Relaxed structures from a DFT study of these cases:
- MoCl5 adsorbed on a full inhibitor layer of butylphosphonic acid (bound by BuPO3H2 + OH* → PC4H10O3* + H2O; 5.4 per nm²) on amorphous Al2O3 with 7.2 OH per nm²
- the reaction [C4H9O3P]H* + MoCl5 → [C4H9O3P]MoCl4* + HCl at a full inhibitor layer of butylphosphonic acid (bound by BuPO3H2 + OH* → PC4H10O3* + H2O; 5.4 per nm²) on amorphous Al2O3 with 7.2 OH per nm²
- the reaction O-H* + MoCl5 → O-MoCl4* + HCl at a full inhibitor layer of butylphosphonic acid (bound by BuPO3H2 + OH* → PC4H10O3* + H2O; 5.4 per nm²) on amorphous Al2O3 with 7.2 OH per nm²
- the reaction MoCl5 → MoCl4* + Cl* at a full inhibitor layer of butylphosphonic acid (bound by BuPO3H2 + OH* → PC4H10O3* + H2O; 5.4 per nm²) on amorphous Al2O3 with 7.2 OH per nm²
- MoCl5 adsorbed on a full inhibitor layer of butylphosphonic acid (bound by BuPO3H2 + OH* → PC4H10O3* + H2O; 5.4 per nm²), less one molecule per cell, on amorphous Al2O3 with 7.2 OH per nm²
- the reaction [C4H9O3P]H* + MoCl5 → [C4H9O3P]MoCl4* + HCl at a full inhibitor layer of butylphosphonic acid (bound by BuPO3H2 + OH* → PC4H10O3* + H2O; 5.4 per nm²), less one molecule per cell, on amorphous Al2O3 with 7.2 OH per nm²
- the reaction MoCl5 → MoCl4* + Cl* at a full inhibitor layer of butylphosphonic acid (bound by BuPO3H2 + OH* → PC4H10O3* + H2O; 5.4 per nm²), less one molecule per cell, on amorphous Al2O3 with 7.2 OH per nm²
- the reaction O-H* + MoCl5 → O-MoCl4* + HCl at a full inhibitor layer of butylphosphonic acid (bound by BuPO3H2 + OH* → PC4H10O3* + H2O; 5.4 per nm²), less one molecule per cell, on amorphous Al2O3 with 7.2 OH per nm²

They can include metastable forms and reference structures, such as a clean host or a free molecule. Learned potentials proposed many of the starting structures, and made any amorphous part.

A slab (Al36C24Cl5H68MoO73P6, net moment 1 μB), relaxed in r2SCAN+rVV10 with the first 52 atoms held:
213
Lattice="10.3634 0 0 -0.0736 10.699 0 0 0 35" pbc="T T F"
H 0.559 4.656 6
H 9.607 0.713 6.199
H 5.632 10.403 6.731
O 0.467 5.129 6.829
O 9.748 10.666 6.761
H 9.216 6.821 7.071
O 5.081 10.394 7.52
H 5.85 3.325 7.611
H 1.074 0.032 7.696
O 8.667 6.339 7.703
O 9.895 2.857 7.856
O 7.309 9.059 7.923
O 7.394 1.112 8.008
O 5.21 2.731 8.013
O 2.407 3.369 8.13
Al 9.449 4.684 8.081
Al 1.776 5.05 8.104
O 2.843 6.349 8.106
Al 8.641 10.293 8.097
O 1.708 0.529 8.281
Al 1.059 2.227 8.485
Al 5.694 1.061 8.626
O 7.882 4.029 8.639
O 9.609 8.793 8.656
Al 8.473 2.212 8.85
Al 5.698 9.097 8.78
Al 8.071 7.672 8.858
O 3.776 9.044 9.201
Al 3.864 3.176 9.336
O 0.419 4.942 9.326
O 9.387 0.712 9.424
Al 3.141 7.388 9.432
O 4.031 1.361 9.509
O 6.329 7.542 9.528
Al 2.936 10.63 9.5
O 5.972 10.427 9.972
Al 6.879 4.149 10.114
O 0.801 2.328 10.245
O 5.134 4.168 10.174
Al 10.305 8.272 10.16
O 1.593 7.613 10.329
O 9.011 7.104 10.36
O 7.605 2.534 10.503
O 2.728 4.054 10.619
Al 0.226 0.58 10.739
O 4.096 6.629 10.674
Al 0.954 4.024 10.781
O 1.936 10.629 10.955
O 7.274 5.504 11.122
Al 5.875 6.843 11.183
O 9.971 9.604 11.252
Al 4.009 4.947 11.604
Al 8.901 5.94 11.7
Al 5.876 10.212 11.691
O 10.038 4.531 11.931
Al 8.236 1.935 12.05
Al 1.993 7.284 12.101
O 6.254 8.472 12.151
O 9.89 1.354 12.256
O 4.414 0.152 12.354
O 7.179 0.533 12.507
O 4.607 3.43 12.63
O 2.461 5.627 12.595
O 5.237 5.891 12.644
Al 2.542 10.349 12.646
O 0.304 7.47 12.678
Al 10.083 9.165 12.909
Al 4.164 1.796 13.12
O 2.78 8.557 13.096
O 7.759 3.227 13.207
O 2.481 1.452 13.316
O 8.592 6 13.447
O 0.896 10.282 13.469
Al 6.068 3.524 13.709
Al 0.735 1.335 13.799
Al 9.451 4.379 13.829
Al 6.996 8.457 13.788
O 8.716 8.65 13.842
Al 6.892 0.731 14.272
O 5.546 1.86 14.281
Al 2.106 5.365 14.313
Al 4.995 6.096 14.343
O 10.295 2.814 14.357
Al 9.769 7.034 14.415
O 0.409 5.497 14.584
O 6.228 9.821 14.655
O 6.16 7.312 14.82
O 3.348 6.602 14.871
O 5.76 4.645 15.005
Al 2.615 8.264 15.048
O 8.334 1.001 15.125
O 2.781 3.965 15.121
O 0.822 8.128 15.13
O 3.515 9.922 15.291
Al 9.062 2.475 15.62
O 8.562 4.149 15.552
H 2.878 10.596 15.612
O 1.1 0.766 15.69
H 6.583 6.901 15.682
O 8.952 7.266 16.043
H 0.506 8.353 16.017
Al 5.167 9.78 16.048
H 8.908 10.409 16.213
H 8.957 4.612 16.364
P 3.085 3.783 16.621
O 3.181 2.239 16.817
O 6.652 2.702 16.849
Al 6.147 4.465 16.848
O 6.919 6.119 16.812
O 9.562 10.209 16.934
O 5.901 0.362 16.981
P 0.289 0.73 16.971
O 2.601 8.156 16.97
O 9.859 2.04 17.145
O 4.374 4.421 17.09
O 5.049 8.465 17.175
P 8.371 6.551 17.268
H 0.826 4.091 17.352
H 1.809 5.546 17.494
H 3.84 2.072 17.6
C 1.805 4.462 17.651
O 9.174 5.369 17.716
P 6.159 1.617 17.829
P 3.77 8.027 17.966
H 7.866 8.7 18.195
C 1.232 0.415 18.433
H 2.15 0.995 18.352
H 1.429 10.061 18.357
H 8.203 0.698 18.617
O 4.875 1.96 18.578
O 3.923 6.657 18.56
C 8.12 7.72 18.609
O 6.545 4.447 18.672
H 3.715 10.196 18.978
C 7.392 1.264 19.076
C 2.117 4.142 19.117
H 7.229 7.358 19.134
H 10.103 8.401 19.155
H 1.955 3.074 19.297
H 3.174 4.336 19.308
C 3.523 9.179 19.331
H 7.812 2.236 19.351
H 4.729 6.327 19.521
C 9.3 7.783 19.576
H 2.458 9.115 19.559
C 0.513 0.729 19.75
H 0.026 1.707 19.673
H 9.721 6.78 19.681
H 5.04 2.868 19.829
H 1.442 6.014 19.887
H 10.006 10.696 19.915
H 0.239 4.739 19.991
P 6.157 4.686 20.104
C 1.306 4.952 20.118
H 6.766 10.155 20.117
C 6.805 0.534 20.295
O 5.418 6.006 20.34
H 5.749 0.784 20.406
H 5.269 8.454 20.434
O 5.271 3.483 20.599
C 4.288 8.892 20.633
H 2.248 1.486 20.766
H 8.218 5.554 20.835
C 1.461 0.743 20.948
H 8.188 3.807 20.894
C 8.894 8.3 20.949
H 8.558 9.336 20.867
H 1.902 10.482 21.035
C 7.608 4.701 21.146
H 3.256 7.06 21.108
H 4.476 9.846 21.134
H 8.021 7.733 21.295
H 8.592 0.761 21.474
C 1.76 4.672 21.545
C 7.514 0.879 21.598
C 3.51 8.002 21.596
H 2.827 4.881 21.66
H 0.496 8.825 21.676
H 7.347 1.94 21.81
H 1.604 3.624 21.809
H 2.561 8.493 21.832
H 0.019 7.176 22.047
C 10.014 8.202 21.97
H 0.193 1.986 22.201
C 0.749 1.046 22.257
H 1.221 5.278 22.277
H 0.04 0.257 22.514
C 7.311 4.745 22.644
H 7.146 9.68 22.621
H 5.218 7.242 22.677
C 7.037 0.046 22.781
H 5.964 0.164 22.941
H 6.625 3.933 22.907
H 6.788 5.674 22.891
C 4.269 7.739 22.887
Cl 4.183 2.322 23.02
H 9.692 8.522 22.963
H 1.455 1.12 23.084
H 9.102 3.705 23.219
H 9.254 5.45 23.233
H 4.483 8.672 23.416
C 8.576 4.629 23.488
H 3.697 7.099 23.561
H 7.544 0.34 23.703
C 8.28 4.642 24.98
Mo 3.718 2.42 25.166
Cl 3.19 0.17 25.274
H 7.632 3.807 25.259
Cl 4.212 4.669 25.29
H 7.768 5.562 25.27
H 9.195 4.567 25.57
Cl 1.603 2.896 25.75
Cl 5.301 2.05 26.713

A slab (Al36C24Cl5H68MoO73P6, net moment 1 μB), relaxed in r2SCAN+rVV10 with the first 52 atoms held:
213
Lattice="10.3634 0 0 -0.0736 10.699 0 0 0 35" pbc="T T F"
H 0.559 4.656 6
H 9.607 0.713 6.199
H 5.632 10.403 6.731
O 0.467 5.129 6.829
O 9.748 10.666 6.761
H 9.216 6.821 7.071
O 5.081 10.394 7.52
H 5.85 3.325 7.611
H 1.074 0.032 7.696
O 8.667 6.339 7.703
O 9.895 2.857 7.856
O 7.309 9.059 7.923
O 7.394 1.112 8.008
O 5.21 2.731 8.013
O 2.407 3.369 8.13
Al 9.449 4.684 8.081
Al 1.776 5.05 8.104
O 2.843 6.349 8.106
Al 8.641 10.293 8.097
O 1.708 0.529 8.281
Al 1.059 2.227 8.485
Al 5.694 1.061 8.626
O 7.882 4.029 8.639
O 9.609 8.793 8.656
Al 8.473 2.212 8.85
Al 5.698 9.097 8.78
Al 8.071 7.672 8.858
O 3.776 9.044 9.201
Al 3.864 3.176 9.336
O 0.419 4.942 9.326
O 9.387 0.712 9.424
Al 3.141 7.388 9.432
O 4.031 1.361 9.509
O 6.329 7.542 9.528
Al 2.936 10.63 9.5
O 5.972 10.427 9.972
Al 6.879 4.149 10.114
O 0.801 2.328 10.245
O 5.134 4.168 10.174
Al 10.305 8.272 10.16
O 1.593 7.613 10.329
O 9.011 7.104 10.36
O 7.605 2.534 10.503
O 2.728 4.054 10.619
Al 0.226 0.58 10.739
O 4.096 6.629 10.674
Al 0.954 4.024 10.781
O 1.936 10.629 10.955
O 7.274 5.504 11.122
Al 5.875 6.843 11.183
O 9.971 9.604 11.252
Al 4.009 4.947 11.604
Al 8.901 5.94 11.7
Al 5.876 10.212 11.691
O 10.038 4.531 11.931
Al 8.236 1.934 12.05
Al 1.992 7.285 12.101
O 6.254 8.472 12.152
O 9.89 1.354 12.256
O 4.413 0.152 12.354
O 7.179 0.532 12.508
O 4.607 3.429 12.629
O 2.46 5.628 12.591
O 5.237 5.891 12.644
Al 2.541 10.348 12.647
O 0.304 7.471 12.679
Al 10.081 9.165 12.91
Al 4.163 1.796 13.12
O 2.779 8.557 13.097
O 7.76 3.226 13.207
O 2.48 1.451 13.316
O 8.592 6 13.447
O 0.895 10.282 13.471
Al 6.068 3.523 13.707
Al 0.735 1.334 13.801
Al 9.45 4.378 13.828
Al 6.995 8.458 13.79
O 8.715 8.649 13.844
Al 6.892 0.731 14.273
O 5.546 1.86 14.28
Al 2.105 5.364 14.307
Al 4.994 6.096 14.342
O 10.294 2.813 14.357
Al 9.769 7.033 14.416
O 0.409 5.496 14.584
O 6.227 9.822 14.658
O 6.156 7.313 14.821
O 3.346 6.6 14.87
O 5.762 4.646 15.002
O 8.333 1 15.128
O 2.787 3.958 15.1
O 0.821 8.126 15.134
Al 2.615 8.262 15.051
O 3.513 9.92 15.293
Al 9.06 2.475 15.62
O 8.561 4.149 15.551
H 2.875 10.595 15.614
O 1.099 0.767 15.694
H 6.578 6.902 15.683
O 8.951 7.262 16.044
H 0.507 8.349 16.022
Al 5.165 9.782 16.05
H 8.91 10.41 16.223
H 8.953 4.612 16.363
P 3.083 3.783 16.603
O 3.18 2.241 16.81
O 6.648 2.704 16.847
Al 6.14 4.465 16.846
O 6.913 6.119 16.814
O 9.563 10.213 16.945
O 5.895 0.366 16.984
P 0.29 0.736 16.976
O 2.603 8.152 16.974
O 9.858 2.044 17.146
O 4.366 4.427 17.077
O 5.05 8.468 17.179
H 0.818 4.108 17.312
P 8.365 6.55 17.269
H 1.812 5.556 17.456
H 3.838 2.079 17.597
C 1.797 4.472 17.617
O 9.164 5.368 17.722
P 6.153 1.622 17.83
P 3.772 8.027 17.971
H 7.827 8.692 18.192
C 1.235 0.431 18.441
H 2.153 1.008 18.353
H 1.43 10.076 18.375
H 8.193 0.698 18.62
O 4.868 1.968 18.577
O 3.931 6.659 18.567
C 8.112 7.721 18.606
O 6.524 4.443 18.673
H 3.721 10.198 18.982
C 7.386 1.271 19.077
C 2.096 4.155 19.086
H 7.238 7.341 19.149
H 10.077 8.47 19.119
H 7.811 2.241 19.349
H 1.897 3.096 19.273
H 3.159 4.316 19.279
C 3.524 9.182 19.336
H 4.735 6.323 19.534
H 9.767 6.832 19.642
C 9.308 7.818 19.551
H 2.458 9.122 19.564
H 0.012 1.726 19.663
C 0.517 0.759 19.756
H 1.47 6.056 19.819
H 10.097 0.017 19.939
H 5.037 2.866 19.854
H 0.237 4.811 19.953
P 6.157 4.679 20.11
C 1.309 5.002 20.072
H 6.721 10.169 20.107
C 6.796 0.547 20.297
H 5.75 0.827 20.429
O 5.417 5.999 20.354
H 5.265 8.448 20.442
O 5.279 3.476 20.622
C 4.285 8.89 20.639
H 2.239 1.572 20.753
H 8.239 5.538 20.752
H 8.193 3.798 20.899
C 8.907 8.311 20.934
H 8.493 9.318 20.857
C 1.469 0.816 20.952
C 7.628 4.709 21.122
H 3.245 7.061 21.096
H 4.477 9.842 21.142
H 1.931 10.568 21.056
H 8.09 7.684 21.311
H 8.606 0.681 21.453
C 1.76 4.744 21.503
C 7.538 0.852 21.592
H 2.836 4.916 21.607
C 3.498 7.999 21.593
H 0.481 8.996 21.6
H 7.427 1.919 21.815
H 1.568 3.71 21.8
H 2.548 8.49 21.824
C 10.064 8.303 21.918
H 0.158 7.313 21.977
H 0.163 2.056 22.169
H 1.249 5.388 22.22
C 0.749 1.137 22.254
H 0.065 0.335 22.536
C 7.377 4.839 22.623
H 7.022 9.662 22.576
H 5.198 7.232 22.679
C 7.033 0.036 22.774
H 6.786 5.74 22.818
C 4.245 7.72 22.888
H 9.748 8.592 22.923
H 5.986 0.264 22.991
H 6.774 3.993 22.973
H 9.292 5.72 23.022
H 1.451 1.271 23.078
Cl 4.07 2.359 23.109
H 9.25 3.984 23.254
C 8.677 4.905 23.418
H 4.451 8.645 23.433
H 3.668 7.064 23.545
H 7.608 0.249 23.677
Cl 1.834 3.917 24.898
C 8.441 5.114 24.906
H 7.901 6.048 25.086
Mo 3.914 2.967 25.222
H 7.845 4.302 25.327
H 9.382 5.162 25.456
Cl 5.972 2.043 25.729
Cl 4.688 4.97 25.856
Cl 2.995 1.607 26.748

A slab (Al36C24Cl5H68MoO73P6, net moment 1 μB), relaxed in r2SCAN+rVV10 with the first 52 atoms held:
213
Lattice="10.3634 0 0 -0.0736 10.699 0 0 0 35" pbc="T T F"
H 0.559 4.656 6
H 9.607 0.713 6.199
H 5.632 10.403 6.731
O 0.467 5.129 6.829
O 9.748 10.666 6.761
H 9.216 6.821 7.071
O 5.081 10.394 7.52
H 5.85 3.325 7.611
H 1.074 0.032 7.696
O 8.667 6.339 7.703
O 9.895 2.857 7.856
O 7.309 9.059 7.923
O 7.394 1.112 8.008
O 5.21 2.731 8.013
O 2.407 3.369 8.13
Al 9.449 4.684 8.081
Al 1.776 5.05 8.104
O 2.843 6.349 8.106
Al 8.641 10.293 8.097
O 1.708 0.529 8.281
Al 1.059 2.227 8.485
Al 5.694 1.061 8.626
O 7.882 4.029 8.639
O 9.609 8.793 8.656
Al 8.473 2.212 8.85
Al 5.698 9.097 8.78
Al 8.071 7.672 8.858
O 3.776 9.044 9.201
Al 3.864 3.176 9.336
O 0.419 4.942 9.326
O 9.387 0.712 9.424
Al 3.141 7.388 9.432
O 4.031 1.361 9.509
O 6.329 7.542 9.528
Al 2.936 10.63 9.5
O 5.972 10.427 9.972
Al 6.879 4.149 10.114
O 0.801 2.328 10.245
O 5.134 4.168 10.174
Al 10.305 8.272 10.16
O 1.593 7.613 10.329
O 9.011 7.104 10.36
O 7.605 2.534 10.503
O 2.728 4.054 10.619
Al 0.226 0.58 10.739
O 4.096 6.629 10.674
Al 0.954 4.024 10.781
O 1.936 10.629 10.955
O 7.274 5.504 11.122
Al 5.875 6.843 11.183
O 9.971 9.604 11.252
Al 4.009 4.947 11.604
Al 8.901 5.941 11.701
Al 5.876 10.212 11.691
O 10.037 4.531 11.931
Al 8.235 1.936 12.05
Al 1.99 7.285 12.1
O 6.255 8.473 12.152
O 9.888 1.354 12.255
O 4.414 0.153 12.354
O 7.179 0.533 12.509
O 4.609 3.43 12.629
O 2.458 5.628 12.589
O 5.236 5.892 12.645
Al 2.542 10.349 12.646
O 0.302 7.469 12.677
Al 10.081 9.162 12.91
Al 4.163 1.796 13.12
O 2.778 8.557 13.096
O 7.758 3.226 13.208
O 2.48 1.451 13.313
O 8.592 6 13.448
O 0.894 10.281 13.467
Al 6.067 3.524 13.713
Al 0.734 1.334 13.796
Al 9.451 4.379 13.828
Al 6.994 8.46 13.791
O 8.715 8.648 13.848
Al 6.891 0.733 14.273
O 5.544 1.859 14.283
Al 2.105 5.363 14.305
Al 4.993 6.095 14.343
O 10.296 2.814 14.354
Al 9.765 7.032 14.421
O 0.41 5.497 14.584
O 6.227 9.823 14.66
O 6.16 7.31 14.819
O 3.344 6.6 14.869
O 5.756 4.646 15.009
Al 2.612 8.265 15.046
O 8.33 1.004 15.13
O 2.785 3.952 15.093
O 0.816 8.128 15.129
O 3.513 9.927 15.29
O 8.564 4.149 15.549
Al 9.065 2.476 15.618
H 2.874 10.6 15.608
O 1.095 0.766 15.685
H 6.577 6.905 15.681
H 0.505 8.355 16.018
O 8.948 7.252 16.055
Al 5.164 9.791 16.052
H 8.902 10.412 16.219
H 8.947 4.61 16.365
P 3.075 3.777 16.597
O 3.188 2.236 16.807
O 6.905 6.115 16.824
O 6.635 2.716 16.858
Al 6.121 4.47 16.862
O 9.559 10.211 16.937
O 5.908 0.366 16.992
P 0.288 0.731 16.968
O 2.596 8.156 16.961
O 9.86 2.041 17.144
O 4.349 4.431 17.078
O 5.043 8.464 17.165
H 0.805 4.09 17.296
P 8.356 6.544 17.28
H 1.791 5.544 17.435
H 3.842 2.077 17.598
C 1.781 4.461 17.601
O 9.149 5.358 17.735
P 6.156 1.625 17.839
P 3.764 8.026 17.957
H 7.821 8.689 18.205
H 2.165 0.99 18.316
H 1.434 10.062 18.347
C 1.245 0.417 18.42
H 8.211 0.716 18.606
O 4.869 1.955 18.59
O 3.912 6.66 18.556
C 8.101 7.716 18.619
O 6.475 4.451 18.7
H 3.68 10.203 18.944
C 7.415 1.299 19.07
C 2.076 4.155 19.072
H 10.078 8.434 19.125
H 7.223 7.339 19.156
H 7.847 2.277 19.304
H 1.893 3.093 19.263
H 3.134 4.334 19.273
C 3.521 9.186 19.312
H 4.69 6.309 19.558
C 9.294 7.807 19.567
H 2.463 9.098 19.567
H 0.057 1.716 19.674
H 9.731 6.813 19.675
C 0.562 0.746 19.751
H 1.411 6.048 19.794
H 5.021 2.844 19.896
H 0.198 4.783 19.915
H 10.145 0.007 19.956
C 1.265 4.992 20.047
P 6.108 4.673 20.14
H 6.774 10.228 20.162
C 6.86 0.61 20.323
O 5.339 5.977 20.387
H 5.297 8.471 20.37
H 5.82 0.9 20.479
C 4.331 8.934 20.593
H 2.324 1.545 20.689
O 5.26 3.452 20.664
H 8.143 5.619 20.812
C 1.556 0.794 20.912
H 8.193 3.876 20.888
C 8.912 8.332 20.945
H 8.528 9.35 20.86
H 4.558 9.901 21.05
H 2.014 10.543 20.99
C 7.579 4.744 21.149
H 3.292 7.138 21.179
H 8.08 7.734 21.337
H 8.689 0.701 21.466
C 1.706 4.743 21.481
C 7.632 0.943 21.592
H 2.763 4.994 21.606
C 3.586 8.092 21.621
H 0.523 8.948 21.574
H 7.585 2.024 21.755
H 1.587 3.692 21.753
C 10.078 8.3 21.919
H 2.657 8.606 21.89
H 0.129 7.293 22.002
C 0.9 1.107 22.247
H 0.318 2.031 22.205
H 1.13 5.333 22.197
H 0.225 0.308 22.56
H 5.356 7.372 22.623
C 7.324 4.8 22.654
H 7.032 9.841 22.688
C 7.078 0.227 22.815
H 6.704 5.671 22.89
C 4.413 7.862 22.875
H 9.786 8.631 22.918
H 6.035 0.507 22.988
H 1.65 1.225 23.032
H 6.745 3.922 22.962
H 9.205 5.726 23.121
H 9.227 3.978 23.234
H 4.647 8.808 23.37
C 8.618 4.863 23.456
H 3.89 7.232 23.594
H 7.645 0.476 23.715
Cl 3.943 2.98 23.657
C 8.369 4.961 24.952
Cl 1.805 5.86 25.081
H 7.803 5.863 25.193
Cl 1.048 2.797 25.261
H 7.791 4.106 25.31
Mo 3.019 3.992 25.385
H 9.305 4.989 25.51
Cl 4.842 5.339 25.787
Cl 3.309 3.132 27.437

A slab (Al36C24Cl4H67MoO73P6, net moment 1 μB), relaxed in r2SCAN+rVV10 with the first 52 atoms held:
211
Lattice="10.3634 0 0 -0.0736 10.699 0 0 0 35" pbc="T T F"
H 0.559 4.656 6
H 9.607 0.713 6.199
H 5.632 10.403 6.731
O 0.467 5.129 6.829
O 9.748 10.666 6.761
H 9.216 6.821 7.071
O 5.081 10.394 7.52
H 5.85 3.325 7.611
H 1.074 0.032 7.696
O 8.667 6.339 7.703
O 9.895 2.857 7.856
O 7.309 9.059 7.923
O 7.394 1.112 8.008
O 5.21 2.731 8.013
O 2.407 3.369 8.13
Al 9.449 4.684 8.081
Al 1.776 5.05 8.104
O 2.843 6.349 8.106
Al 8.641 10.293 8.097
O 1.708 0.529 8.281
Al 1.059 2.227 8.485
Al 5.694 1.061 8.626
O 7.882 4.029 8.639
O 9.609 8.793 8.656
Al 8.473 2.212 8.85
Al 5.698 9.097 8.78
Al 8.071 7.672 8.858
O 3.776 9.044 9.201
Al 3.864 3.176 9.336
O 0.419 4.942 9.326
O 9.387 0.712 9.424
Al 3.141 7.388 9.432
O 4.031 1.361 9.509
O 6.329 7.542 9.528
Al 2.936 10.63 9.5
O 5.972 10.427 9.972
Al 6.879 4.149 10.114
O 0.801 2.328 10.245
O 5.134 4.168 10.174
Al 10.305 8.272 10.16
O 1.593 7.613 10.329
O 9.011 7.104 10.36
O 7.605 2.534 10.503
O 2.728 4.054 10.619
Al 0.226 0.58 10.739
O 4.096 6.629 10.674
Al 0.954 4.024 10.781
O 1.936 10.629 10.955
O 7.274 5.504 11.122
Al 5.875 6.843 11.183
O 9.971 9.604 11.252
Al 4.009 4.947 11.604
Al 8.898 5.935 11.693
Al 5.876 10.212 11.691
O 10.034 4.528 11.926
Al 8.229 1.947 12.056
Al 1.997 7.295 12.105
O 6.26 8.471 12.154
O 9.883 1.357 12.253
O 4.415 0.157 12.358
O 7.172 0.542 12.501
O 4.617 3.441 12.64
O 2.462 5.635 12.579
Al 2.543 10.354 12.642
O 5.237 5.899 12.654
O 0.313 7.481 12.693
Al 10.076 9.167 12.91
Al 4.162 1.808 13.12
O 2.786 8.565 13.11
O 7.745 3.236 13.216
O 2.479 1.453 13.299
O 8.595 6.005 13.436
O 0.895 10.28 13.458
Al 0.735 1.338 13.783
Al 6.059 3.535 13.757
Al 9.453 4.386 13.824
Al 6.997 8.452 13.794
O 8.718 8.651 13.862
Al 6.879 0.739 14.261
O 5.533 1.862 14.296
O 10.3 2.822 14.341
Al 2.112 5.356 14.291
Al 4.983 6.09 14.354
Al 9.77 7.027 14.418
O 0.418 5.499 14.566
O 6.218 9.824 14.637
O 6.156 7.306 14.834
O 3.337 6.605 14.866
O 8.325 1.022 15.095
O 2.814 3.949 15.051
O 5.719 4.651 15.061
Al 2.617 8.261 15.058
O 0.824 8.122 15.175
O 3.499 9.922 15.346
O 8.574 4.149 15.541
O 1.097 0.772 15.64
Al 9.072 2.478 15.604
H 2.861 10.626 15.602
H 6.548 6.931 15.697
O 8.899 7.159 16.018
H 0.475 8.408 16.031
Al 5.181 9.858 16.045
H 8.861 10.44 16.099
H 8.901 4.609 16.372
P 3.015 3.748 16.577
O 3.185 2.235 16.795
H 0.719 4.17 16.797
O 9.528 10.167 16.791
O 6.001 0.425 16.926
P 0.264 0.674 16.903
O 6.587 2.805 16.938
O 6.837 6.111 16.934
Al 5.991 4.506 16.969
O 2.673 8.081 17.02
O 9.839 1.979 17.123
O 4.22 4.497 17.124
O 5.112 8.538 17.179
P 8.318 6.542 17.296
C 1.58 4.376 17.428
H 1.669 5.466 17.484
H 3.895 2.058 17.659
O 9.075 5.349 17.797
P 6.111 1.655 17.86
P 3.853 8.127 17.986
H 8.009 8.787 18.034
H 2.163 0.781 18.234
H 1.337 9.894 18.214
C 1.211 0.261 18.33
O 4.776 1.877 18.544
C 8.165 7.829 18.534
O 4.086 6.752 18.643
H 8.146 0.747 18.662
H 1.611 2.682 18.722
C 1.385 3.741 18.806
O 6.207 4.414 18.9
H 3.793 10.303 18.898
C 7.354 1.351 19.11
H 0.322 3.818 19.053
H 7.253 7.601 19.089
H 10.182 8.429 19.066
H 7.795 2.329 19.316
C 3.58 9.308 19.303
H 4.808 6.695 19.359
C 9.344 7.874 19.505
H 2.509 9.268 19.494
H 10.323 1.518 19.553
H 3.252 4.468 19.613
H 1.653 6.421 19.623
C 0.529 0.592 19.663
H 9.716 6.863 19.668
C 2.212 4.345 19.931
H 10.092 10.514 19.9
H 8.739 5.021 20.09
P 6.414 5.046 20.242
H 6.605 10.324 20.188
C 6.789 0.696 20.374
C 1.628 5.659 20.405
O 5.945 6.451 20.406
H 2.305 1.464 20.501
H 5.301 8.753 20.546
H 5.788 1.081 20.57
H 0.585 5.516 20.695
C 4.282 9.126 20.659
H 8.568 9.495 20.672
C 1.512 0.777 20.816
H 2.223 3.64 20.769
C 8.927 8.479 20.837
H 8.119 3.587 20.867
C 8.05 4.679 20.87
H 4.37 10.126 21.088
H 1.944 10.537 21.053
H 8.055 7.925 21.2
H 8.708 0.768 21.343
O 5.462 4.172 21.334
H 2.158 6.049 21.27
H 2.467 8.176 21.328
C 7.66 0.912 21.608
H 3.905 7.226 21.613
C 3.51 8.242 21.643
H 0.497 9.117 21.587
H 0.273 2.225 21.831
H 7.577 1.957 21.924
C 10.027 8.481 21.887
H 0.071 7.478 22.041
C 0.827 1.313 22.063
H 8.679 6.272 22.177
C 8.371 5.23 22.26
H -0.006 4.391 22.429
H 0.12 0.589 22.473
H 7.253 9.661 22.51
Cl 4.19 1.717 22.711
C 7.296 0.018 22.786
H 1.549 1.553 22.842
H 9.662 8.845 22.849
H 7.475 5.25 22.881
Mo 4.865 3.908 23.007
C 9.431 4.437 23.011
H 6.293 0.236 23.149
H 9.09 3.402 23.127
C 3.555 8.771 23.069
H 3.055 9.741 23.139
H 4.584 8.903 23.413
Cl 2.687 4.353 23.497
H 7.987 0.17 23.618
H 3.063 8.083 23.759
Cl 5.296 5.998 23.884
H 10.118 6.05 24.289
C 9.706 5.041 24.381
Cl 6.374 3.1 24.496
H 0.054 4.441 24.949
H 8.783 5.11 24.962
